Relaxed structures: I4/mcm Ir3Si(101) on Im-3m W(110)

2 cells of Ir3Si(101) on 7 of W(110), with [11-1] along [1-13]; the film is strained by +4.2% and −4.8% in the plane and +1.1% along its normal. The learned potential PET-MAD placed the film on the substrate, for up to three pairs of terminations. DFT then relaxed up to 6 Å on each side of the interface, with the rest of the substrate held and the rest of the film rigid, and the same atoms of each slab alone.

The interface (36 Ir, 12 Si and 42 W atoms), relaxed in r2SCAN+rVV10:
90
Lattice="0.9119 5.1584 0 -9.1188 2.5792 0 0 0 38.4" pbc="T T F"
W -4.559 1.292 6.955
W -1.823 1.292 6.955
W -8.206 3.872 6.955
W -5.47 3.872 6.955
W -2.735 3.872 6.955
W 0.001 3.872 6.955
W -6.382 6.451 6.955
W -9.118 2.58 9.106
W -6.382 2.58 9.106
W -3.646 2.58 9.106
W -0.911 2.58 9.106
W -7.294 5.16 9.106
W -4.558 5.16 9.106
W -1.822 5.16 9.106
W -4.559 1.29 11.334
W -1.824 1.29 11.334
W -8.207 3.869 11.334
W -5.471 3.869 11.334
W -2.736 3.869 11.334
W 0 3.869 11.334
W -6.383 6.448 11.334
W -0.005 0.011 13.569
W -6.389 2.585 13.561
W -3.646 2.579 13.561
W -0.912 2.588 13.566
W -7.299 5.164 13.572
W -4.558 5.161 13.556
W -1.815 5.16 13.576
W -4.564 1.293 15.773
W -1.82 1.315 15.814
W -8.208 3.891 15.817
W -5.471 3.852 15.79
W -2.741 3.879 15.797
W 0.006 3.886 15.838
W -6.397 6.444 15.77
W -6.457 2.483 17.936
W -0.913 2.655 18.044
W -4.527 5.114 18.004
W -1.852 5.184 17.994
W -0.011 0.108 18.086
W -3.68 2.545 18.064
W -7.209 5.191 18.078
Ir -5.505 3.323 20.048
Ir -0.516 4.42 20.106
Ir -3.032 6.17 20.207
Ir -8.195 4.677 20.299
Si -1.443 1.573 20.389
Si -5.411 5.606 20.372
Ir -2.918 3.469 20.509
Ir -7.066 7.214 20.47
Ir -5.773 1.707 22.263
Ir -0.78 2.952 22.309
Ir -0.728 0.268 22.537
Ir -4.803 4.171 22.539
Si -7.468 3.358 22.579
Ir -3.125 1.872 22.733
Si -2.436 4.688 22.654
Ir -7.212 5.692 22.731
Ir -8.74 4.386 24.497
Ir -3.736 5.705 24.506
Si -4.465 2.885 24.601
Si 0.562 4.151 24.6
Ir -7.004 2.116 24.695
Ir -1.979 3.405 24.71
Ir -2.018 0.756 25.052
Ir -6.122 4.625 25.052
Ir -8.87 2.723 26.607
Ir -3.854 4.012 26.607
Ir -3.921 1.353 26.985
Si -1.416 1.929 27.027
Ir -8.024 5.222 26.985
Si -5.52 5.798 27.027
Ir -6.267 3.004 27.172
Ir -1.252 4.293 27.172
Ir -2.797 2.9 28.882
Ir -6.901 6.769 28.882
Ir -1.01 0.656 29.054
Si -7.604 3.971 29.096
Ir -5.113 4.525 29.054
Si -2.589 5.261 29.096
Ir -5.189 1.876 29.382
Ir -0.173 3.165 29.382
Ir -2.959 1.334 31.052
Ir -7.062 5.203 31.052
Ir -7.032 2.542 31.277
Ir -2.016 3.832 31.277
Si -4.672 3.005 31.447
Si 0.344 4.295 31.447
Ir -0.269 1.454 31.465
Ir -4.372 5.323 31.465

The strained slab of I4/mcm Ir3Si(101) alone (36 Ir and 12 Si atoms), relaxed in r2SCAN+rVV10:
48
Lattice="0.9119 5.1584 0 -9.1188 2.5792 0 0 0 25.6" pbc="T T F"
Si -1.242 1.865 7.132
Ir -5.606 3.399 7.133
Ir -0.591 4.689 7.133
Si -5.346 5.733 7.132
Ir -7.961 4.905 7.351
Ir -2.946 6.194 7.351
Ir -7.973 2.278 7.611
Ir -2.957 3.568 7.611
Ir -5.78 1.713 9.201
Ir -0.765 3.003 9.2
Ir -0.841 0.368 9.529
Ir -4.944 4.237 9.529
Si -7.467 3.459 9.613
Si -2.452 4.748 9.613
Ir -3.153 1.951 9.74
Ir -7.256 5.819 9.74
Ir 0.327 1.863 11.46
Ir -3.777 5.732 11.46
Si -4.511 2.937 11.562
Si 0.504 4.226 11.562
Ir -7.028 2.178 11.664
Ir -2.013 3.468 11.664
Ir -2.066 0.82 12.026
Ir -6.17 4.689 12.026
Ir -8.917 2.786 13.581
Ir -3.902 4.075 13.581
Ir -3.968 1.417 13.959
Si -1.464 1.993 14.001
Ir -8.072 5.285 13.959
Si -5.568 5.862 14.001
Ir -6.315 3.067 14.146
Ir -1.3 4.357 14.146
Ir -2.845 2.963 15.855
Ir -6.949 6.832 15.855
Ir -1.058 0.719 16.028
Ir -5.161 4.588 16.028
Si -7.652 4.035 16.07
Si -2.637 5.324 16.07
Ir -5.237 1.939 16.356
Ir -0.221 3.229 16.356
Ir -3.007 1.397 18.025
Ir -7.11 5.266 18.025
Ir -7.079 2.605 18.251
Ir -2.064 3.895 18.251
Ir -0.317 1.517 18.438
Si -4.72 3.069 18.421
Si 0.296 4.358 18.421
Ir -4.42 5.386 18.438
